Relaxed structures: amorphous Si58La28Y14 oxynitride with 36% N

A learned potential made each cell by melting and quenching, and set its density. DFT then relaxed only the atoms.

A cell of the glass (La9N17O30Si18Y4), relaxed in r2SCAN:
78
Lattice="10.254 0 0 0 10.254 0 0 0 10.254" pbc="T T T"
O 4.92 3.248 0.065
O 7.164 7.2 0.101
O 2.505 0.867 0.181
O 4.654 7.526 0.849
O 10.125 8.245 1.018
N 2.159 3.392 1.102
O 9.712 4.415 1.264
O 5.93 5.153 1.266
Si 6.041 6.843 1.351
O 5.976 10.178 1.358
Si 1.947 1.733 1.468
La 8.476 9.994 1.562
N 1.58 6.053 1.655
Si 1.009 4.416 1.832
O 0.342 1.425 1.945
Si 0.662 7.428 2.196
La 4.358 3.29 2.517
O 2.905 1.432 2.768
N 6.483 6.881 2.944
Si 5.755 10.108 2.999
La 8.019 4.801 3.12
O 9.684 6.801 3.171
O 1.595 8.357 3.172
N 0.607 3.679 3.437
O 5.631 1.437 3.497
Si 10.061 2.097 3.455
N 8.357 2.13 3.648
N 4.626 8.991 3.561
N 7.197 9.475 3.779
La 3.348 6.99 3.859
Si 6.159 8.08 4.122
O 6.173 3.682 4.273
O 3.115 4.462 4.363
O 0.345 0.969 4.493
Si 6.833 2.168 4.491
Si 1.503 4.336 4.744
La 2.615 0.021 4.778
Si 9.832 6.62 4.827
O 1.126 5.937 4.944
N 8.753 5.398 5.266
N 5.618 7.32 5.543
Y 8.787 0.063 5.55
N 9.557 8.059 5.599
N 6.791 1.427 6.036
O 1.239 3.391 6.023
N 4.437 9.961 6.395
La 4.869 4.791 6.473
N 3.156 7.516 6.554
O 4.28 2.408 6.75
Si 4.756 8.302 6.694
Si 5.281 1.079 6.833
Si 8.359 5.08 6.876
O 1.443 9.729 6.888
O 7.062 4.122 7.023
O 9.505 1.759 7.077
Si 9.247 7.907 7.235
Si 0.272 3.043 7.307
Si 1.988 8.314 7.484
O 8.804 9.382 7.705
N 9.62 4.368 7.818
N 8.088 6.66 7.806
O 0.502 7.531 7.995
O 3.165 4.608 8.168
Y 7.676 2.196 8.342
N 5.503 8.202 8.279
O 1.227 2.385 8.446
O 5.561 1.076 8.508
Si 6.565 6.968 8.713
Y 3.341 2.622 8.861
N 5.601 5.569 8.888
La 0.416 0.208 8.964
O 2.606 8.612 9.006
La 3.243 6.298 9.586
La 9.492 5.759 9.747
Y 4.638 9.601 9.83
O 8.667 0.873 9.908
O 7.527 3.847 9.87
Si 6.035 4.394 10.02

A cell of the glass (La9N18O32Si19Y5), relaxed in r2SCAN:
83
Lattice="10.4609 0 0 0 10.4609 0 0 0 10.4609" pbc="T T T"
O 6.369 3.931 0.026
O 1.912 1.524 0.075
O 5.587 6.879 0.076
Si 6.282 10.257 0.342
O 8.109 6.675 0.581
O 9.109 4.265 0.924
Y 3.671 7.761 0.95
O 1.842 8.997 1.001
O 4.907 9.646 0.993
La 2.516 3.613 1.107
La 10.114 7.934 1.347
O 4.697 2.416 1.362
N 7.143 0.469 1.642
Y 7.183 4.942 1.828
N 0.454 2.628 1.873
O 9.753 10.284 1.859
Si 9.981 3.94 2.3
La 1.455 0.496 2.486
O 3.219 6.072 2.513
Si 8.309 10.251 2.683
N 0.411 5.409 2.757
La 5.09 0.774 3.062
O 6.423 6.503 3.247
N 8.206 8.648 3.193
O 2.945 2.202 3.346
N 8.657 3.723 3.44
Si 1.9 5.828 3.484
O 3.381 9.422 3.453
O 8.46 0.885 3.945
Si 7.268 7.663 4.173
O 1.822 7.324 4.27
Si 7.976 2.435 4.402
N 6.255 2.579 4.414
N 2.401 4.662 4.647
Si 2.449 8.836 4.647
Si 2.56 2.976 4.726
O 1.189 9.875 4.743
La 4.685 6.054 4.808
O 5.904 8.546 4.856
La 9.944 4.702 5.326
N 7.894 6.738 5.442
O 1.264 2.362 5.547
O 3.834 2.503 5.734
Si 5.459 2.918 5.872
N 8.689 2.527 5.988
N 3.428 8.603 6.076
Y 10.447 0.461 6.291
O 5.306 4.474 6.341
Si 5.178 8.615 6.363
O 5.226 7.092 6.902
Si 8.248 6.887 7.069
N 6.129 2.089 7.229
O 9.483 5.784 7.237
Si 7.874 2.162 7.433
N 5.985 9.754 7.384
Si 2.573 8.056 7.523
N 1.112 8.916 7.541
N 8.807 8.495 7.579
O 2.324 6.38 7.686
O 8.302 0.577 7.922
La 2.331 2.707 7.903
O 3.701 0.767 8.035
Si 5.317 0.793 8.074
O 0.683 1.248 8.155
Si 7.567 9.551 8.155
N 7.332 6.471 8.523
La 5.01 5.523 8.63
Si 10.297 8.424 8.553
O 8.504 3.005 8.678
O 3.393 8.384 8.91
O 0.994 4.424 9.089
Si 1.545 5.979 9.144
Y 9.066 5.093 9.334
O 4.124 3.314 9.436
Y 2.083 10.141 9.443
N 0.198 6.978 9.459
N 5.872 1.101 9.7
O 10.189 9.578 9.733
N 7.163 9.095 9.8
Si 7.048 7.364 9.976
O 2.761 5.929 10.239
La 9.757 1.549 10.319
Si 5.351 2.65 10.351

A cell of the glass (La9N17O30Si18Y4), relaxed in r2SCAN:
78
Lattice="10.254 0 0 0 10.254 0 0 0 10.254" pbc="T T T"
O 1.036 5.27 0.075
N 1.219 9.666 0.286
Si 9.52 2.154 0.426
N 4.056 3.247 0.368
La 2.589 6.911 0.359
Y 6.06 6.329 0.515
O 4.403 0.375 0.704
O 6.756 4.307 0.785
Si 0.879 3.897 0.92
La 6.158 2.13 1.138
O 5.886 8.459 1.2
N 9.118 8.618 1.216
N 9.504 3.644 1.271
Si 0.078 9.794 1.556
N 9.363 1.029 1.736
Si 4.796 9.49 1.729
Si 3.735 3.997 1.841
O 4.005 5.628 1.934
O 3.451 8.564 2.044
N 2.02 3.694 2.268
La 8.206 4.925 2.735
O 6.622 6.58 2.71
Y 7.518 8.622 2.859
O 4.897 3.48 3.016
O 1.512 7.148 3.03
N 1.149 9.861 3.028
O 5.489 10.178 3.032
Si 2.279 8.609 3.201
Si 8.844 1.505 3.362
N 7.419 2.509 3.465
Si 1.213 3.561 3.813
O 0.206 4.912 3.824
O 9.227 7.234 3.946
O 8.447 0.086 4.074
N 0.159 2.119 4.159
Si 6.054 3.234 4.245
La 4.972 6.458 4.209
Si 0.415 6.551 4.174
Si 1.148 0.64 4.471
O 3.215 8.539 4.53
N 6.63 4.72 4.854
O 6.44 8.317 4.923
N 2.715 1.058 5.031
N 2.312 3.87 5.147
O 5.009 2.479 5.331
La 5.136 10.108 5.373
O 0.463 9.896 5.595
Si 3.267 2.495 5.713
N 1.101 6.618 5.699
La 8.622 8.775 6.074
Si 1.744 5.124 6.352
Si 7.151 5.271 6.403
Y 2.094 8.54 6.49
O 8.324 6.362 6.643
O 3.245 5.678 6.897
O 5.724 5.987 6.902
O 4.233 8.19 7.037
O 7.509 0.469 7.087
La 9.503 2.648 7.109
O 3.417 2.517 7.341
O 7.468 4 7.376
N 0.578 4.444 7.37
Si 4.393 6.683 7.632
O 1.645 10.113 8.006
Y 9.81 6.194 8.438
La 5.111 3.795 8.462
N 9.504 8.65 8.536
O 1.54 7.611 8.597
Si 7.382 0.801 8.691
O 5.999 1.65 8.961
Si 0.815 9.11 9.004
N 4.436 6.3 9.24
N 8.694 1.769 9.26
La 2.84 1.262 9.561
O 7.287 9.682 9.588
O 7.917 6.958 9.722
Si 8.444 8.522 9.897
O 0.915 2.487 10.203

A cell of the glass (La9N18O32Si19Y5), relaxed in r2SCAN:
83
Lattice="10.4609 0 0 0 10.4609 0 0 0 10.4609" pbc="T T T"
Si 4.614 0.922 0.094
O 2.961 0.859 0.352
La 7.34 3.326 0.354
O 9.816 7.973 0.527
O 0.826 5.258 0.604
Si 4.521 8.456 0.574
N 0.755 2.423 0.699
O 5.12 2.289 0.777
O 5.584 7.235 1.019
N 5.241 9.995 0.952
O 3.975 4.972 1.268
N 2.99 8.124 1.273
Si 0.252 3.938 1.404
O 9.096 4.209 1.393
Si 1.8 1.291 1.541
O 1.048 10.303 1.551
O 7.396 1.119 1.674
Si 5.085 5.944 1.941
La 9.225 10.133 1.895
Y 9.962 6.46 2.167
Si 6.181 0.172 2.275
N 6.322 4.951 2.48
O 0.579 4.355 2.93
Si 2.843 7.654 2.886
La 4.394 3.155 3.029
N 2.229 1.825 3.078
O 6.946 9.458 3.125
O 4.125 6.599 3.183
O 1.359 7.076 3.245
O 5.233 0.971 3.318
O 9.458 8.371 3.457
O 10.251 0.705 3.955
Si 7.093 5.133 4.008
O 8.64 5.769 3.954
O 3.093 8.681 4.167
Si 1.122 1.604 4.387
O 6.338 6.448 4.764
N 6.86 3.671 4.858
La 7.721 8.167 4.856
La 0.788 8.996 4.929
Y 0.281 5.024 4.994
La 4.254 0.131 5.302
O 0.499 2.865 5.263
O 2.448 4.994 5.351
O 4.354 2.788 5.561
Y 4.048 6.474 5.583
N 1.945 0.779 5.677
Si 5.72 3.61 6.087
La 8.702 2.118 6.212
O 0.178 7.062 6.185
O 6.232 0.475 6.453
O 4.797 8.434 6.742
O 9.129 4.279 6.828
Y 2.417 3.364 6.861
N 5.264 5.098 6.917
N 10.107 10.325 7.035
Si 1.3 0.444 7.277
N 2.732 7.036 7.397
Si 1.105 6.685 7.489
N 6.118 2.853 7.644
Si 6.315 1.161 7.936
Si 3.532 8.479 7.851
N 2.433 9.773 7.922
N 0.911 5.055 7.952
N 1.227 1.89 8.199
Si 5.201 4.148 8.342
Si 9.717 4.701 8.305
N 7.908 1.018 8.407
Si 9.048 10.236 8.415
La 6.474 7.051 8.61
O 3.659 3.803 8.713
N 8.438 8.664 8.75
O 0.601 7.597 8.85
O 5.092 0.783 8.997
N 8.82 5.957 9.073
O 9.585 3.266 9.243
Si 9.468 7.485 9.419
N 4.224 8.17 9.393
Si 0.225 2.026 9.517
O 5.924 4.935 9.567
O 10.064 0.419 9.737
La 2.736 5.671 9.888
Y 1.678 9.27 10.15

A cell of the glass (La9N17O30Si18Y4), relaxed in r2SCAN:
78
Lattice="10.254 0 0 0 10.254 0 0 0 10.254" pbc="T T T"
O 7.559 7.642 0.17
N 6.878 0.068 0.424
La 1.078 4.054 0.484
Y 10.075 8.123 0.53
N 6.638 2.891 0.806
Si 4.522 6.709 0.824
N 5.044 8.327 0.916
Si 8.502 0.169 1.076
O 5.705 5.703 1.319
La 3.371 10.243 1.396
N 9.004 4.29 1.767
O 1.787 8.613 1.837
O 8.645 1.563 2.013
Si 7.838 3.038 2.039
O 3.325 6.39 1.963
N 8.841 9.164 2.157
N 0.58 6.229 2.385
O 1.869 2.808 2.505
Si 1.948 7.143 2.525
La 4.791 3.834 2.708
La 6.973 7.877 2.761
Si 9.724 5.191 3.057
O 4.671 1.38 3.158
N 7.058 3.402 3.51
O 4.225 9.212 3.818
O 6.738 9.95 3.83
N 8.493 6 4.039
La 9.167 0.376 4.141
Si 1.617 3.17 4.067
Si 5.265 0.258 4.179
O 0.257 4.189 4.187
O 2.325 7.468 4.152
O 5.82 5.579 4.44
O 2.915 4.132 4.45
Si 7.279 4.746 4.528
O 9.424 8.548 5.016
Si 3.192 8.641 4.973
N 1.216 2.057 5.298
Si 8.931 7.062 5.389
Y 2.436 5.82 5.721
O 5.19 0.519 5.777
N 2.413 9.748 5.897
O 4.045 7.69 6.045
O 8.237 1.34 6.104
N 7.507 4.363 6.145
O 10.168 6.284 6.217
O 7.677 7.368 6.374
Si 1.743 0.929 6.477
La 6.083 2.606 6.688
Y 5.916 6.135 6.676
La 9.627 3.117 6.862
O 3.872 5.011 7.05
O 3.119 1.459 7.535
N 0.454 0.817 7.595
Y 4.134 9.583 7.552
O 1.764 6.57 7.747
La 8.439 9.775 7.688
Si 0.084 6.503 7.876
O 9.757 7.869 8.449
O 7.017 1.642 8.541
N 5.911 4.588 8.471
O 6.046 8.828 8.508
O 9.758 5.178 8.569
Si 4.25 4.783 8.673
Si 3.186 2.003 9.142
Si 2.503 7.139 9.147
O 2.788 8.713 9.058
Si 0.443 1.145 9.291
O 10.055 2.684 9.327
N 3.233 3.644 9.387
N 3.956 6.312 9.488
O 4.658 1.267 9.671
La 7.553 5.062 9.934
N 9.597 0.049 10.022
Si 6.33 1.581 10.021
N 1.985 1.264 10.059
Si 6.342 8.74 10.12
O 1.358 6.625 10.155

A cell of the glass (La9N18O32Si19Y5), relaxed in r2SCAN:
83
Lattice="10.4609 0 0 0 10.4609 0 0 0 10.4609" pbc="T T T"
Si 9.646 5.379 0.134
O 1.273 1.251 0.233
O 5.875 6.892 0.302
O 9.155 1.895 0.513
Si 6.647 5.397 0.488
O 6.464 1.957 0.921
Y 7.746 0.142 1.139
Y 2.684 3.092 1.187
N 3.315 5.205 1.173
O 2.375 7.926 1.229
Si 0.056 1.485 1.315
O 8.526 8.415 1.257
O 9.886 5.091 1.774
La 4.035 9.778 1.847
N 6.89 5.21 2.126
Si 3.111 6.621 2.119
La 0.142 7.876 2.111
O 10.021 0.211 2.177
O 6.166 9.737 2.184
N 0.695 2.675 2.29
O 4.459 7.437 2.541
O 3.648 1.772 2.62
La 6.739 7.592 2.721
Si 10.173 3.91 2.878
Si 7.367 4.498 3.528
N 2.096 6.318 3.463
N 8.706 3.388 3.651
O 1.461 9.427 4.023
Y 0.336 0.998 4.196
Si 3.674 2.086 4.233
O 4.191 9.571 4.185
O 6.173 3.792 4.391
N 0.437 4.366 4.379
Si 2.072 5 4.549
O 9.695 7.728 4.515
N 3.427 3.818 4.616
N 8.133 5.555 4.782
Si 2.794 9.957 4.869
N 2.461 1.156 5.023
O 4.981 1.65 5.087
Si 9.322 4.291 5.125
O 7.16 8.131 5.07
Si 4.942 4.363 5.345
Si 8.428 7.156 5.38
O 5.129 5.937 5.588
Y 1.181 7.65 5.599
N 9.488 1.184 5.855
O 2.04 5.664 6.043
La 7.064 1.693 6.143
La 5.08 8.195 6.172
O 2.806 9.048 6.226
N 9.181 3.75 6.72
O 5.295 3.638 6.805
Si 10.178 2.295 6.929
O 1.261 2.883 7.004
O 8.709 6.967 6.964
La 3.377 1.947 7.315
O 5.707 10.403 7.315
La 7.133 5.059 7.702
O 0.979 7.485 7.711
La 1.229 5.181 8.186
O 6.206 7.357 8.227
O 2.101 0.248 8.449
N 10.052 1.604 8.537
N 7.504 2.777 8.895
Si 5.639 10.315 8.955
N 3.72 6.48 9.124
Si 0.738 0.551 9.221
La 8.786 8.021 9.199
O 5.093 1.467 9.28
Y 2.081 8.296 9.335
O 2.975 3.788 9.426
Si 5.081 7.499 9.425
Si 9.067 2.614 9.471
N 4.542 9.127 9.569
O 7.138 10.064 9.561
O 10.05 3.948 9.791
O 0.144 9.6 9.76
Si 6.169 2.626 9.968
Si 3.92 5.043 10.031
N 8.065 5.642 10.046
N 5.552 4.308 10.061
N 0.192 6.633 10.162
